Relaxed surfaces of La4Te3I2 (P-3m1)

Miller indices refer to the conventional cell with roughly a = 4.5 Å, c = 18.3 Å. A slab's termination, or an adsorbate's site, needn't be the most stable one. Unless it was free, the lattice is the bulk crystal's, which may come from another functional.

A (0001) slab (2 I, 4 La and 3 Te atoms), relaxed in r2SCAN+rVV10:
9
Lattice="4.5444 0 0 -2.2722 3.9356 0 0 0 30.704" pbc="T T F"
I 2.272 1.312 7.801
La 0 0 9.82
Te 0 2.624 11.593
La 2.272 1.312 13.414
Te 0 0 15.352
La 0 2.624 17.29
Te 2.272 1.312 19.111
La 0 0 20.884
I 0 2.624 22.903
